Relaxed crystal structures

PdSn7Si16O48 (P2), relaxed in r2SCAN:
{"group": "P2", "cell": {"a": 9.682, "b": 8.871, "c": 10.703, "beta": 109.75}, "sites": [["Pd", "1a", 0, 0.0954, 0], ["Sn", "1b", 0, 0.1087, 0.5], ["Sn", "1c", 0.5, 0.6066, 0], ["Sn", "1d", 0.5, 0.6085, 0.5], ["Sn", "2e", -0.0003, 0.8929, 0.2479], ["Sn", "2e", 0.4992, 0.392, 0.2493], ["Si", "2e", 0.1935, 0.4093, 0.9938], ["Si", "2e", 0.1973, 0.5835, 0.2426], ["Si", "2e", 0.1978, 0.4174, 0.4938], ["Si", "2e", 0.197, 0.5816, 0.7456], ["Si", "2e", 0.697, 0.9171, 0.9921], ["Si", "2e", 0.6978, 0.0834, 0.2438], ["Si", "2e", 0.6992, 0.9176, 0.4951], ["Si", "2e", 0.7016, 0.0878, 0.7468], ["O", "2e", 0.1147, 0.0754, 0.1953], ["O", "2e", 0.1182, 0.9303, 0.4472], ["O", "2e", 0.1199, 0.0689, 0.6982], ["O", "2e", 0.1192, 0.9279, 0.9519], ["O", "2e", 0.6198, 0.5682, 0.1973], ["O", "2e", 0.6194, 0.4312, 0.448], ["O", "2e", 0.6198, 0.5705, 0.6993], ["O", "2e", 0.6227, 0.4265, 0.9495], ["O", "2e", 0.1404, 0.4892, 0.1057], ["O", "2e", 0.1423, 0.5092, 0.3558], ["O", "2e", 0.142, 0.4939, 0.6055], ["O", "2e", 0.141, 0.5014, 0.8554], ["O", "2e", 0.6427, 0.9925, 0.1052], ["O", "2e", 0.6425, 0.0071, 0.356], ["O", "2e", 0.6473, 0.9966, 0.6081], ["O", "2e", 0.6418, 0.0097, 0.8549], ["O", "2e", 0.1424, 0.2357, 0.9685], ["O", "2e", 0.147, 0.7558, 0.2203], ["O", "2e", 0.1475, 0.2451, 0.4726], ["O", "2e", 0.1479, 0.7543, 0.7277], ["O", "2e", 0.6462, 0.7449, 0.9711], ["O", "2e", 0.6469, 0.2553, 0.2227], ["O", "2e", 0.6475, 0.746, 0.4746], ["O", "2e", 0.6502, 0.259, 0.7233]]}

Sn7OsSi16O48 (P2), relaxed in r2SCAN:
{"group": "P2", "cell": {"a": 9.679, "b": 8.902, "c": 10.719, "beta": 109.77}, "sites": [["Os", "1a", 0, 0.0976, 0], ["Sn", "1b", 0, 0.1096, 0.5], ["Sn", "1c", 0.5, 0.6063, 0], ["Sn", "1d", 0.5, 0.6085, 0.5], ["Sn", "2e", -0.001, 0.8923, 0.2505], ["Sn", "2e", 0.4978, 0.3911, 0.2493], ["Si", "2e", 0.1931, 0.4147, 0.9927], ["Si", "2e", 0.1971, 0.5843, 0.2435], ["Si", "2e", 0.1983, 0.417, 0.4939], ["Si", "2e", 0.1984, 0.5832, 0.7443], ["Si", "2e", 0.697, 0.9165, 0.9928], ["Si", "2e", 0.6969, 0.0835, 0.2439], ["Si", "2e", 0.6982, 0.9169, 0.4942], ["Si", "2e", 0.7008, 0.0845, 0.7454], ["O", "2e", 0.1163, 0.0696, 0.1963], ["O", "2e", 0.119, 0.931, 0.4488], ["O", "2e", 0.1205, 0.0699, 0.698], ["O", "2e", 0.1197, 0.9315, 0.9499], ["O", "2e", 0.6186, 0.5678, 0.1976], ["O", "2e", 0.6188, 0.4308, 0.4478], ["O", "2e", 0.62, 0.5697, 0.6987], ["O", "2e", 0.623, 0.4273, 0.9497], ["O", "2e", 0.1409, 0.4943, 0.105], ["O", "2e", 0.1424, 0.5077, 0.3557], ["O", "2e", 0.1427, 0.494, 0.6054], ["O", "2e", 0.1418, 0.5063, 0.8548], ["O", "2e", 0.6428, 0.9938, 0.105], ["O", "2e", 0.6414, 0.0063, 0.3553], ["O", "2e", 0.6446, 0.9949, 0.6064], ["O", "2e", 0.6421, 0.0081, 0.8552], ["O", "2e", 0.1312, 0.2466, 0.9676], ["O", "2e", 0.1468, 0.756, 0.223], ["O", "2e", 0.1478, 0.2454, 0.473], ["O", "2e", 0.1495, 0.7554, 0.7249], ["O", "2e", 0.6465, 0.7449, 0.9726], ["O", "2e", 0.6457, 0.2548, 0.223], ["O", "2e", 0.6476, 0.7454, 0.474], ["O", "2e", 0.6514, 0.2564, 0.7247]]}
